Relaxed structures from a DFT study of an adlayer of C6H6 on Si-terminated C54-TiSi2(111)

They can include metastable forms and reference structures, such as a clean host or a free molecule. Learned potentials proposed many of the starting structures, and made any amorphous part.

A slab (C24H24Si64Ti32), relaxed in rev-vdW-DF2 with the first 40 atoms held:
144
Lattice="13.9682 0 0 -5.9337 13.0041 0 0 0 25" pbc="T T F"
Si 10.981 0.555 6
Si 1.509 2.181 6
Si 6.006 3.806 6
Si 10.502 5.432 6
Si 1.03 7.057 6
Si 5.526 8.683 6
Si -3.946 10.308 6
Si 0.551 11.934 6
Si 8.08 1.548 6.934
Si -1.392 3.174 6.934
Si 3.104 4.799 6.934
Si 7.601 6.425 6.934
Si -1.871 8.05 6.934
Si 2.625 9.676 6.934
Si 7.122 11.301 6.934
Si -2.35 12.927 6.934
Ti 13.449 0.798 7.256
Ti 3.977 2.423 7.256
Ti 8.473 4.049 7.256
Ti -0.999 5.674 7.256
Ti 3.498 7.3 7.256
Ti 7.994 8.925 7.256
Ti -1.478 10.551 7.256
Ti 3.019 12.176 7.256
Ti 6.051 0.165 8.19
Ti 10.548 1.791 8.19
Ti 1.076 3.416 8.19
Ti 5.572 5.042 8.19
Ti 10.068 6.667 8.19
Ti 0.597 8.293 8.19
Ti 5.093 9.918 8.19
Ti -4.379 11.544 8.19
Si 1.948 1.04 8.512
Si 6.445 2.666 8.512
Si 10.941 4.291 8.512
Si 1.469 5.917 8.512
Si 5.965 7.542 8.512
Si -3.506 9.168 8.512
Si 0.99 10.793 8.512
Si 5.486 12.419 8.512
Si 8.506 0.455 9.455
Si 13.003 2.081 9.457
Si 3.531 3.706 9.456
Si 8.027 5.332 9.457
Si -1.445 6.957 9.455
Si 3.052 8.583 9.457
Si 7.547 10.209 9.455
Si -1.924 11.834 9.457
Si 4.337 1.294 9.734
Si 8.833 2.921 9.742
Si -0.639 4.545 9.733
Si 3.857 6.171 9.741
Si 8.353 7.797 9.732
Si -1.118 9.423 9.741
Si 3.378 11.047 9.734
Si 7.875 12.674 9.742
Si 10.915 0.666 10.541
Si 1.444 2.29 10.538
Si 5.94 3.917 10.542
Si 10.436 5.541 10.537
Si 0.964 7.168 10.539
Si 5.46 8.793 10.537
Si -4.012 10.419 10.537
Si 0.485 12.043 10.538
Ti 6.816 1.527 11.136
Ti 11.313 3.155 11.137
Ti 1.841 4.778 11.136
Ti 6.337 6.406 11.137
Ti -3.135 8.03 11.136
Ti 1.361 9.656 11.137
Ti 5.857 11.28 11.136
Ti -3.614 12.907 11.137
Ti 13.367 0.938 11.907
Ti 3.892 2.565 11.893
Ti 8.392 4.189 11.907
Ti -1.084 5.816 11.891
Ti 3.417 7.44 11.906
Ti 7.908 9.068 11.891
Ti -1.558 10.691 11.906
Ti 2.933 12.319 11.893
Si 4.693 0.223 12.259
Si 9.184 1.851 12.279
Si -0.281 3.475 12.256
Si 4.21 5.101 12.278
Si 8.712 6.726 12.254
Si -0.767 8.353 12.279
Si 3.735 9.977 12.258
Si 8.224 11.604 12.28
Si 11.065 0.454 12.896
Si 1.596 2.098 12.901
Si 6.09 3.704 12.899
Si 10.589 5.35 12.9
Si 1.113 6.956 12.893
Si 5.612 8.6 12.9
Si -3.862 10.208 12.89
Si 0.637 11.85 12.901
H 11.574 3.202 15.25
H 8.247 8.289 15.227
H 4.229 1.666 15.289
H -0.691 5.014 15.253
H 6.621 6.409 15.265
H 1.577 9.571 15.269
H 3.209 11.447 15.265
H -3.428 12.878 15.254
C 4.484 0.658 15.627
C 12.585 2.998 15.611
C -0.424 4.014 15.607
C 7.643 6.251 15.616
C 8.56 7.306 15.588
C 2.599 9.404 15.618
C 3.518 10.456 15.609
C -2.42 12.657 15.612
H 6.545 1.153 16.049
C 0.879 3.748 16.033
H 1.633 4.538 16.012
C 9.877 7.098 16.001
H -3.369 7.918 15.959
C 2.994 8.136 16.048
C 4.834 10.238 16.022
H -2.853 10.582 16.021
H 5.558 11.057 15.998
C -2.093 11.366 16.032
C 5.783 0.37 16.052
H 12.176 0.925 16.054
C 12.926 1.719 16.054
H 7.327 4.167 16.086
C 8.042 4.992 16.069
H 2.275 7.313 16.051
C 0.258 1.454 16.488
C 1.22 2.467 16.475
C 9.357 4.787 16.492
C 10.276 5.838 16.453
C 4.308 7.919 16.468
C 5.229 8.969 16.452
C -0.796 11.079 16.463
C 0.175 12.082 16.472
H 0.525 0.454 16.837
H 2.236 2.257 16.813
H 9.669 3.803 16.85
H 11.305 5.674 16.78
H 4.617 6.928 16.808
H 6.256 8.796 16.779
H -0.54 10.069 16.794
H 1.188 11.856 16.81

A slab (C24H24Si64Ti32), relaxed in rev-vdW-DF2 with the first 40 atoms held:
144
Lattice="13.9682 0 0 -5.9337 13.0041 0 0 0 25" pbc="T T F"
Si 10.981 0.555 6
Si 1.509 2.181 6
Si 6.006 3.806 6
Si 10.502 5.432 6
Si 1.03 7.057 6
Si 5.526 8.683 6
Si -3.946 10.308 6
Si 0.551 11.934 6
Si 8.08 1.548 6.934
Si -1.392 3.174 6.934
Si 3.104 4.799 6.934
Si 7.601 6.425 6.934
Si -1.871 8.05 6.934
Si 2.625 9.676 6.934
Si 7.122 11.301 6.934
Si -2.35 12.927 6.934
Ti 13.449 0.798 7.256
Ti 3.977 2.423 7.256
Ti 8.473 4.049 7.256
Ti -0.999 5.674 7.256
Ti 3.498 7.3 7.256
Ti 7.994 8.925 7.256
Ti -1.478 10.551 7.256
Ti 3.019 12.176 7.256
Ti 6.051 0.165 8.19
Ti 10.548 1.791 8.19
Ti 1.076 3.416 8.19
Ti 5.572 5.042 8.19
Ti 10.068 6.667 8.19
Ti 0.597 8.293 8.19
Ti 5.093 9.918 8.19
Ti -4.379 11.544 8.19
Si 1.948 1.04 8.512
Si 6.445 2.666 8.512
Si 10.941 4.291 8.512
Si 1.469 5.917 8.512
Si 5.965 7.542 8.512
Si -3.506 9.168 8.512
Si 0.99 10.793 8.512
Si 5.486 12.419 8.512
Si 8.507 0.455 9.455
Si 13.003 2.081 9.457
Si 3.532 3.706 9.455
Si 8.027 5.332 9.457
Si -1.444 6.957 9.455
Si 3.052 8.583 9.457
Si 7.549 10.208 9.455
Si -1.924 11.834 9.457
Si 4.337 1.294 9.733
Si 8.834 2.921 9.742
Si -0.638 4.545 9.733
Si 3.858 6.172 9.741
Si 8.354 7.796 9.732
Si -1.117 9.423 9.741
Si 3.378 11.047 9.732
Si 7.875 12.674 9.741
Si 10.916 0.666 10.539
Si 1.445 2.291 10.537
Si 5.941 3.917 10.542
Si 10.437 5.542 10.537
Si 0.966 7.168 10.542
Si 5.461 8.793 10.537
Si -4.01 10.419 10.541
Si 0.485 12.044 10.537
Ti 6.817 1.527 11.135
Ti 11.314 3.155 11.138
Ti 1.842 4.778 11.136
Ti 6.338 6.406 11.138
Ti -3.134 8.029 11.135
Ti 1.363 9.657 11.138
Ti 5.859 11.28 11.135
Ti -3.613 12.908 11.138
Ti 13.37 0.937 11.907
Ti 3.894 2.564 11.892
Ti 8.394 4.189 11.908
Ti -1.082 5.815 11.892
Ti 3.419 7.439 11.908
Ti 7.911 9.067 11.891
Ti -1.557 10.69 11.907
Ti 2.935 12.318 11.891
Si 4.698 0.222 12.255
Si 9.184 1.85 12.278
Si -0.277 3.473 12.254
Si 4.211 5.1 12.277
Si 8.716 6.724 12.253
Si -0.765 8.351 12.277
Si 3.741 9.975 12.253
Si 8.227 11.602 12.278
Si 11.066 0.454 12.893
Si 1.599 2.093 12.899
Si 6.092 3.704 12.898
Si 10.593 5.346 12.898
Si 1.115 6.955 12.898
Si 5.617 8.596 12.899
Si -3.86 10.207 12.896
Si 0.641 11.847 12.899
H 11.64 3.143 15.239
H 8.301 8.241 15.235
H 3.355 11.489 15.244
H 4.246 1.704 15.252
H -0.627 4.956 15.275
H 6.682 6.355 15.276
H 1.722 9.614 15.257
H -3.292 12.809 15.287
C 4.574 0.721 15.599
C -1.319 2.935 15.601
C -0.361 3.952 15.616
C 7.708 6.198 15.617
C 8.62 7.257 15.588
C 2.743 9.45 15.611
C 3.663 10.502 15.597
C -2.263 12.659 15.624
H -3.307 7.875 15.942
C 5.899 0.525 15.994
H 12.242 0.853 16.006
H 6.61 1.354 15.954
C 12.991 1.648 16.022
C 0.941 3.68 16.043
H 1.695 4.472 16.038
C 9.943 7.052 15.986
C 3.137 8.184 16.05
C 4.979 10.286 16.012
H 5.703 11.104 15.981
H 7.405 4.109 16.074
C 8.117 4.938 16.056
H 2.419 7.361 16.055
H -2.549 10.566 16.071
C -1.844 11.399 16.056
C 10.351 5.79 16.425
C 0.384 12.268 16.426
C 0.322 1.377 16.456
C 1.282 2.392 16.464
C 9.437 4.734 16.465
C 4.45 7.97 16.474
C 5.372 9.019 16.452
C -0.522 11.205 16.461
H 11.383 5.627 16.741
H 1.417 12.112 16.741
H 0.59 0.372 16.789
H 2.297 2.178 16.804
H 9.757 3.75 16.813
H 4.758 6.982 16.823
H 6.398 8.848 16.782
H -0.193 10.221 16.804

A slab (C30H30Si64Ti32), relaxed in rev-vdW-DF2 with the first 40 atoms held:
156
Lattice="13.9682 0 0 -5.9337 13.0041 0 0 0 25" pbc="T T F"
Si 10.981 0.555 6
Si 1.509 2.181 6
Si 6.006 3.806 6
Si 10.502 5.432 6
Si 1.03 7.057 6
Si 5.526 8.683 6
Si -3.946 10.308 6
Si 0.551 11.934 6
Si 8.08 1.548 6.934
Si -1.392 3.174 6.934
Si 3.104 4.799 6.934
Si 7.601 6.425 6.934
Si -1.871 8.05 6.934
Si 2.625 9.676 6.934
Si 7.122 11.301 6.934
Si -2.35 12.927 6.934
Ti 13.449 0.798 7.256
Ti 3.977 2.423 7.256
Ti 8.473 4.049 7.256
Ti -0.999 5.674 7.256
Ti 3.498 7.3 7.256
Ti 7.994 8.925 7.256
Ti -1.478 10.551 7.256
Ti 3.019 12.176 7.256
Ti 6.051 0.165 8.19
Ti 10.548 1.791 8.19
Ti 1.076 3.416 8.19
Ti 5.572 5.042 8.19
Ti 10.068 6.667 8.19
Ti 0.597 8.293 8.19
Ti 5.093 9.918 8.19
Ti -4.379 11.544 8.19
Si 1.948 1.04 8.512
Si 6.445 2.666 8.512
Si 10.941 4.291 8.512
Si 1.469 5.917 8.512
Si 5.965 7.542 8.512
Si -3.506 9.168 8.512
Si 0.99 10.793 8.512
Si 5.486 12.419 8.512
Si 8.508 0.453 9.457
Si 13.003 2.082 9.456
Si 3.532 3.705 9.456
Si 8.025 5.331 9.457
Si -1.444 6.958 9.455
Si 3.052 8.584 9.458
Si 7.548 10.206 9.456
Si -1.924 11.833 9.456
Si 4.338 1.294 9.737
Si 8.832 2.92 9.742
Si -0.639 4.546 9.729
Si 3.858 6.172 9.739
Si 8.354 7.795 9.738
Si -1.118 9.424 9.741
Si 3.379 11.047 9.74
Si 7.873 12.674 9.734
Si 10.917 0.668 10.545
Si 1.446 2.292 10.541
Si 5.942 3.916 10.541
Si 10.429 5.543 10.532
Si 0.966 7.172 10.531
Si 5.459 8.793 10.546
Si -4.009 10.42 10.538
Si 0.483 12.044 10.533
Ti 6.817 1.524 11.138
Ti 11.314 3.158 11.142
Ti 1.841 4.781 11.134
Ti 6.338 6.405 11.139
Ti -3.136 8.027 11.135
Ti 1.364 9.658 11.144
Ti 5.859 11.282 11.13
Ti -3.612 12.908 11.134
Ti 13.367 0.937 11.896
Ti 3.888 2.561 11.898
Ti 8.39 4.19 11.911
Ti -1.084 5.812 11.889
Ti 3.415 7.44 11.906
Ti 7.91 9.066 11.894
Ti -1.558 10.692 11.909
Ti 2.939 12.316 11.9
Si -0.269 3.47 12.24
Si 4.695 0.222 12.273
Si 9.187 1.849 12.272
Si 4.214 5.097 12.263
Si 8.709 6.728 12.28
Si -0.773 8.351 12.275
Si 3.741 9.979 12.279
Si 8.237 11.603 12.251
Si 11.069 0.461 12.905
Si 1.596 2.079 12.907
Si 6.083 3.691 12.896
Si 10.592 5.355 12.891
Si 1.1 6.947 12.88
Si 5.619 8.588 12.91
Si -3.861 10.199 12.891
Si 0.644 11.85 12.895
H 6.674 11.227 14.787
H -1.258 4.1 15.16
H 2.242 8.746 15.21
H 2.718 6.303 15.324
H 12.836 1.632 15.442
H 4.071 1.419 15.534
H 6.739 5.451 15.457
H 7.772 7.699 15.599
H -3.334 12.42 15.565
C 4.501 0.432 15.719
C -0.438 3.658 15.73
C 7.802 5.542 15.69
H 8.691 10.098 15.687
C -2.26 12.31 15.739
H 8.12 3.41 15.834
C 8.386 6.81 15.761
C 3.068 8.378 15.825
C 6.935 11.34 15.842
C 5.876 0.289 15.922
H 6.526 1.167 15.889
C -0.367 2.272 15.887
C 8.576 4.4 15.902
C 3.335 7.007 15.886
C 9.748 6.932 16.037
H -2.36 10.165 15.974
C -1.713 11.045 15.966
H 10.213 7.921 16.078
C 0.489 12.027 16.148
C 9.938 4.523 16.19
H 0.491 5.56 16.163
C -0.339 10.901 16.175
C 0.547 4.476 16.286
C 10.525 5.79 16.252
H 1.565 11.917 16.307
H 5.252 12.619 16.278
H 10.546 3.631 16.36
H 0.089 9.912 16.351
C 8.066 10.7 16.353
H -2.379 5.886 16.475
C 3.872 9.275 16.529
H 3.677 10.348 16.47
C 0.693 1.701 16.595
H 0.742 0.618 16.72
H 4.608 5.465 16.697
C 4.401 6.537 16.654
C 6.134 12.115 16.682
C 1.605 3.907 16.998
C 1.679 2.52 17.15
C 4.94 8.805 17.297
H 2.369 4.548 17.441
C 5.204 7.435 17.36
H 2.506 2.074 17.707
C 8.393 10.828 17.704
H 5.573 9.508 17.839
H 6.043 7.068 17.954
C 6.459 12.245 18.034
H -4.691 10.327 18.104
C 7.587 11.598 18.545
H 5.836 12.855 18.69
H 7.842 11.702 19.601

A slab (C30H30Si64Ti32), relaxed in rev-vdW-DF2 with the first 40 atoms held:
156
Lattice="13.9682 0 0 -5.9337 13.0041 0 0 0 25" pbc="T T F"
Si 10.981 0.555 6
Si 1.509 2.181 6
Si 6.006 3.806 6
Si 10.502 5.432 6
Si 1.03 7.057 6
Si 5.526 8.683 6
Si -3.946 10.308 6
Si 0.551 11.934 6
Si 8.08 1.548 6.934
Si -1.392 3.174 6.934
Si 3.104 4.799 6.934
Si 7.601 6.425 6.934
Si -1.871 8.05 6.934
Si 2.625 9.676 6.934
Si 7.122 11.301 6.934
Si -2.35 12.927 6.934
Ti 13.449 0.798 7.256
Ti 3.977 2.423 7.256
Ti 8.473 4.049 7.256
Ti -0.999 5.674 7.256
Ti 3.498 7.3 7.256
Ti 7.994 8.925 7.256
Ti -1.478 10.551 7.256
Ti 3.019 12.176 7.256
Ti 6.051 0.165 8.19
Ti 10.548 1.791 8.19
Ti 1.076 3.416 8.19
Ti 5.572 5.042 8.19
Ti 10.068 6.667 8.19
Ti 0.597 8.293 8.19
Ti 5.093 9.918 8.19
Ti -4.379 11.544 8.19
Si 1.948 1.04 8.512
Si 6.445 2.666 8.512
Si 10.941 4.291 8.512
Si 1.469 5.917 8.512
Si 5.965 7.542 8.512
Si -3.506 9.168 8.512
Si 0.99 10.793 8.512
Si 5.486 12.419 8.512
Si 8.493 0.448 9.45
Si 12.995 2.102 9.433
Si 3.532 3.702 9.458
Si 8.029 5.324 9.457
Si -1.45 6.967 9.454
Si 3.046 8.581 9.457
Si 7.557 10.2 9.466
Si -1.942 11.833 9.471
Si 4.337 1.291 9.736
Si 8.833 2.914 9.728
Si -0.642 4.56 9.723
Si 3.859 6.17 9.74
Si 8.36 7.783 9.738
Si -1.108 9.429 9.744
Si 3.368 11.05 9.722
Si 7.856 12.679 9.743
Si 1.409 2.28 10.54
Si 5.94 3.909 10.532
Si 10.435 5.55 10.545
Si 0.96 7.171 10.544
Si 5.465 8.778 10.544
Si -4.01 10.389 10.496
Si 0.466 12.044 10.546
Si 10.932 0.69 10.583
Ti 6.831 1.528 11.146
Ti 11.323 3.173 11.114
Ti 1.847 4.78 11.132
Ti 6.339 6.392 11.136
Ti 1.361 9.662 11.135
Ti 5.853 11.279 11.085
Ti -3.135 8.031 11.152
Ti -3.671 12.886 11.195
Ti 13.351 0.986 11.877
Ti 3.901 2.555 11.891
Ti 8.419 4.152 11.907
Ti -1.091 5.832 11.894
Ti 3.415 7.423 11.904
Ti 7.914 9.058 11.884
Ti -1.548 10.693 11.905
Ti 2.944 12.286 11.899
Si -0.272 3.504 12.235
Si 3.753 9.944 12.227
Si 4.695 0.22 12.261
Si 9.321 1.796 12.261
Si 4.222 5.093 12.287
Si 8.71 6.703 12.253
Si -0.753 8.357 12.29
Si 7.98 11.576 12.684
Si -3.915 10.36 12.825
Si 11.066 0.156 12.941
Si 1.621 2.121 12.893
Si 6.104 3.705 12.88
Si 10.596 5.339 12.914
Si 1.117 6.943 12.902
Si 5.63 8.572 12.908
Si 0.656 11.848 12.911
H 13.253 1.175 13.93
C 12.466 0.411 14.272
C 7.301 12.086 14.463
H 6.582 11.257 14.654
H -0.522 3.617 15.206
H 2.158 10.046 15.167
H 4.515 2.096 15.439
H 6.678 6.531 15.387
H 2.795 0.304 15.455
H 8.663 8.015 15.545
C 11.979 1.017 15.562
H 11.096 1.663 15.555
H 2.59 7.629 15.574
C 8.236 12.174 15.624
C 3.825 0.072 15.735
C 4.794 1.078 15.723
H -0.927 6.014 15.703
C 7.644 6.116 15.682
C 3.069 9.732 15.682
H -4.871 11.497 15.656
C 8.761 6.948 15.765
H 6.887 4.106 15.906
C 0.151 4.153 15.879
C 3.312 8.376 15.907
H 3.826 11.747 15.906
H 6.882 1.556 16.025
C 7.767 4.752 15.959
C 6.117 0.775 16.052
C 10.005 6.414 16.111
C 4.003 10.685 16.096
H -2.512 10.98 16.078
C -1.757 11.77 16.081
H 1.426 2.443 16.216
C -0.084 5.498 16.169
H -3.088 7.065 16.172
C 9.009 4.216 16.303
C 1.244 3.495 16.445
C 10.13 5.046 16.377
C -0.435 11.468 16.416
C 0.535 12.473 16.401
H 9.105 3.149 16.516
C 4.486 7.972 16.545
H 11.104 4.631 16.647
C 12.702 0.815 16.684
H 4.67 6.909 16.718
C 5.177 10.282 16.738
H -0.156 10.446 16.683
H 1.567 12.235 16.662
C 7.976 13.002 16.661
C 0.761 6.18 17.046
C 5.421 8.923 16.958
H 5.904 11.027 17.063
C 2.099 4.182 17.311
H 0.575 7.231 17.281
H 0.609 0.024 17.526
H 6.342 8.607 17.453
H 12.398 1.277 17.626
C 1.852 5.522 17.617
H 2.955 3.668 17.753
H 2.515 6.058 18.299

A slab (C30H30Si64Ti32), relaxed in rev-vdW-DF2 with the first 40 atoms held:
156
Lattice="13.9682 0 0 -5.9337 13.0041 0 0 0 25" pbc="T T F"
Si 10.981 0.555 6
Si 1.509 2.181 6
Si 6.006 3.806 6
Si 10.502 5.432 6
Si 1.03 7.057 6
Si 5.526 8.683 6
Si -3.946 10.308 6
Si 0.551 11.934 6
Si 8.08 1.548 6.934
Si -1.392 3.174 6.934
Si 3.104 4.799 6.934
Si 7.601 6.425 6.934
Si -1.871 8.05 6.934
Si 2.625 9.676 6.934
Si 7.122 11.301 6.934
Si -2.35 12.927 6.934
Ti 13.449 0.798 7.256
Ti 3.977 2.423 7.256
Ti 8.473 4.049 7.256
Ti -0.999 5.674 7.256
Ti 3.498 7.3 7.256
Ti 7.994 8.925 7.256
Ti -1.478 10.551 7.256
Ti 3.019 12.176 7.256
Ti 6.051 0.165 8.19
Ti 10.548 1.791 8.19
Ti 1.076 3.416 8.19
Ti 5.572 5.042 8.19
Ti 10.068 6.667 8.19
Ti 0.597 8.293 8.19
Ti 5.093 9.918 8.19
Ti -4.379 11.544 8.19
Si 1.948 1.04 8.512
Si 6.445 2.666 8.512
Si 10.941 4.291 8.512
Si 1.469 5.917 8.512
Si 5.965 7.542 8.512
Si -3.506 9.168 8.512
Si 0.99 10.793 8.512
Si 5.486 12.419 8.512
Si 8.507 0.453 9.456
Si 13.005 2.082 9.458
Si 3.53 3.707 9.454
Si 8.028 5.331 9.457
Si -1.445 6.958 9.455
Si 3.05 8.583 9.455
Si 7.549 10.21 9.455
Si -1.925 11.834 9.457
Si 4.337 1.295 9.734
Si 8.833 2.921 9.742
Si -0.638 4.546 9.735
Si 3.856 6.172 9.732
Si 8.353 7.797 9.734
Si -1.119 9.424 9.742
Si 3.378 11.046 9.735
Si 7.876 12.674 9.741
Si 10.917 0.669 10.534
Si 1.444 2.291 10.542
Si 5.942 3.916 10.544
Si 10.436 5.542 10.537
Si 0.962 7.169 10.544
Si 5.457 8.795 10.537
Si -4.011 10.419 10.544
Si 0.483 12.044 10.534
Ti 6.817 1.526 11.134
Ti 11.313 3.156 11.141
Ti 1.841 4.781 11.136
Ti 6.337 6.406 11.135
Ti -3.135 8.029 11.138
Ti 1.362 9.657 11.139
Ti 5.857 11.282 11.129
Ti -3.611 12.909 11.141
Ti 13.37 0.941 11.906
Ti 3.892 2.564 11.893
Ti 8.391 4.19 11.908
Ti -1.084 5.817 11.893
Ti 3.409 7.438 11.896
Ti 7.906 9.068 11.894
Ti -1.558 10.693 11.908
Ti 2.938 12.315 11.895
Si 4.218 5.098 12.248
Si 4.7 0.224 12.264
Si 9.18 1.852 12.281
Si -0.279 3.476 12.265
Si 8.71 6.726 12.261
Si -0.768 8.353 12.279
Si 3.737 9.975 12.27
Si 8.228 11.604 12.272
Si 11.063 0.466 12.886
Si 1.597 2.098 12.909
Si 6.092 3.709 12.905
Si 10.588 5.355 12.9
Si 1.112 6.959 12.903
Si 5.611 8.567 12.892
Si -3.859 10.213 12.902
Si 0.645 11.851 12.894
H 6.106 11.018 14.62
H 3.423 6.831 15.08
H 11.487 2.886 15.184
H 7.818 8.286 15.246
H -1.023 4.899 15.277
H 3.998 1.778 15.368
H 3.723 4.388 15.406
H 6.716 6.071 15.444
H 3.777 11.395 15.391
C 4.52 0.855 15.634
C 12.502 2.806 15.582
C -0.644 3.935 15.627
C 8.396 7.422 15.583
H -3.208 12.658 15.563
H 6.464 1.797 15.724
C 7.772 6.178 15.7
C 5.882 11.024 15.69
C -2.13 12.664 15.748
C 5.902 0.866 15.836
H -3.729 8.533 15.79
C 9.749 7.561 15.9
H 12.338 0.69 16.004
C 12.981 1.573 16.03
C 3.961 6.462 15.958
C 0.662 3.83 16.11
H 1.305 4.712 16.145
C 4.128 5.087 16.143
C 8.502 5.074 16.147
H -2.02 10.543 16.145
C 4.573 11.242 16.126
C -1.464 11.48 16.068
H 8.012 4.102 16.243
C 0.635 12.683 16.151
C 10.478 6.458 16.346
H 7.928 10.649 16.269
C -0.081 11.488 16.271
H 1.717 12.692 16.297
C 0.318 1.468 16.514
C 9.852 5.214 16.476
H 0.441 10.559 16.509
C 1.144 2.595 16.552
H -2.433 6.565 16.599
C 6.905 10.819 16.617
H 4.365 8.439 16.735
H 10.421 4.355 16.835
H 0.688 0.504 16.872
H 2.161 2.516 16.942
C 4.485 7.364 16.887
C 4.811 4.612 17.265
H 4.942 3.537 17.414
C 4.289 11.258 17.493
H 3.267 11.426 17.841
C 5.171 6.888 18.005
C 6.621 10.832 17.984
C 5.332 5.514 18.196
C 5.313 11.053 18.421
H 5.59 7.594 18.725
H 7.42 10.67 18.71
H 5.874 5.144 19.068
H 5.091 11.066 19.489

A slab (C30H30Si64Ti32), relaxed in rev-vdW-DF2 with the first 40 atoms held:
156
Lattice="13.9682 0 0 -5.9337 13.0041 0 0 0 25" pbc="T T F"
Si 10.981 0.555 6
Si 1.509 2.181 6
Si 6.006 3.806 6
Si 10.502 5.432 6
Si 1.03 7.057 6
Si 5.526 8.683 6
Si -3.946 10.308 6
Si 0.551 11.934 6
Si 8.08 1.548 6.934
Si -1.392 3.174 6.934
Si 3.104 4.799 6.934
Si 7.601 6.425 6.934
Si -1.871 8.05 6.934
Si 2.625 9.676 6.934
Si 7.122 11.301 6.934
Si -2.35 12.927 6.934
Ti 13.449 0.798 7.256
Ti 3.977 2.423 7.256
Ti 8.473 4.049 7.256
Ti -0.999 5.674 7.256
Ti 3.498 7.3 7.256
Ti 7.994 8.925 7.256
Ti -1.478 10.551 7.256
Ti 3.019 12.176 7.256
Ti 6.051 0.165 8.19
Ti 10.548 1.791 8.19
Ti 1.076 3.416 8.19
Ti 5.572 5.042 8.19
Ti 10.068 6.667 8.19
Ti 0.597 8.293 8.19
Ti 5.093 9.918 8.19
Ti -4.379 11.544 8.19
Si 1.948 1.04 8.512
Si 6.445 2.666 8.512
Si 10.941 4.291 8.512
Si 1.469 5.917 8.512
Si 5.965 7.542 8.512
Si -3.506 9.168 8.512
Si 0.99 10.793 8.512
Si 5.486 12.419 8.512
Si 8.494 0.448 9.45
Si 12.994 2.103 9.433
Si 3.531 3.702 9.459
Si 8.031 5.324 9.458
Si -1.45 6.967 9.454
Si 3.045 8.581 9.455
Si 7.556 10.201 9.466
Si -1.943 11.832 9.472
Si 4.337 1.291 9.736
Si 8.834 2.914 9.73
Si -0.64 4.559 9.727
Si 3.858 6.169 9.737
Si 8.359 7.785 9.737
Si -1.108 9.429 9.745
Si 3.368 11.052 9.72
Si 7.859 12.678 9.745
Si 1.408 2.282 10.54
Si 5.942 3.909 10.533
Si 10.438 5.55 10.546
Si 0.958 7.171 10.546
Si 5.466 8.779 10.541
Si -4.013 10.388 10.496
Si 0.466 12.045 10.546
Si 10.933 0.69 10.584
Ti 6.831 1.527 11.144
Ti 11.324 3.172 11.117
Ti 1.847 4.781 11.136
Ti 6.339 6.393 11.133
Ti 1.361 9.662 11.132
Ti 5.853 11.279 11.091
Ti -3.133 8.031 11.154
Ti -3.674 12.886 11.197
Ti 13.353 0.985 11.872
Ti 3.901 2.553 11.891
Ti 8.418 4.151 11.909
Ti -1.086 5.833 11.897
Ti 3.418 7.421 11.897
Ti 7.911 9.06 11.886
Ti -1.549 10.691 11.907
Ti 2.946 12.285 11.901
Si -0.273 3.504 12.243
Si 8.711 6.705 12.25
Si 3.755 9.94 12.212
Si 4.698 0.218 12.259
Si 9.32 1.795 12.261
Si 4.223 5.092 12.287
Si -0.748 8.356 12.291
Si 7.963 11.573 12.711
Si -3.921 10.372 12.823
Si 11.07 0.16 12.945
Si 1.622 2.12 12.893
Si 6.103 3.696 12.882
Si 10.598 5.343 12.915
Si 1.129 6.956 12.91
Si 5.628 8.564 12.905
Si 0.658 11.838 12.91
H 13.287 1.152 13.9
C 12.474 0.425 14.266
C 7.287 12.092 14.494
H 6.566 11.272 14.714
H 2.621 10.171 15.134
H 6.58 6.186 15.274
H 2.834 0.199 15.383
H 4.615 1.929 15.434
H -0.877 3.938 15.393
C 12.029 1.104 15.534
H 11.153 1.761 15.516
H 3.373 7.827 15.482
H 8.255 8.013 15.453
C 7.589 5.966 15.63
C 8.239 12.208 15.636
C 4.849 0.9 15.721
C 8.535 6.99 15.718
H -4.895 11.501 15.695
C -2.088 12.931 15.692
C 0.006 4.406 15.837
H -0.83 6.398 15.782
C 3.478 9.963 15.78
H 7.197 3.861 15.904
H 1.092 2.546 16
C 7.941 4.658 15.971
C 3.9 8.646 15.977
H -2.57 10.847 15.999
C -1.79 11.611 16.035
C 6.148 0.551 16.094
H 6.938 1.306 16.103
C 0.03 5.785 16.061
C 9.838 6.701 16.131
C 1.114 3.625 16.172
H -3.386 7.5 16.186
H 3.855 12.047 16.221
C 9.24 4.37 16.392
C 4.165 11.013 16.393
C -0.491 11.262 16.41
C 0.511 12.235 16.442
C 10.191 5.391 16.468
C 0 0.1 16.629
C 12.785 0.952 16.64
C 1.157 6.379 16.633
H 9.513 3.348 16.663
C 2.244 4.22 16.736
H -0.255 10.228 16.674
H 1.523 11.961 16.739
H 11.208 5.166 16.797
H 1.176 7.456 16.814
C 5 8.38 16.795
H 3.109 3.607 17
C 2.263 5.596 16.972
H 5.332 7.352 16.95
C 5.266 10.746 17.21
H 3.14 6.062 17.425
C 5.684 9.43 17.411
H 0.689 0.147 17.476
H 12.522 1.473 17.565
H 5.806 11.569 17.679
H 6.548 9.221 18.046
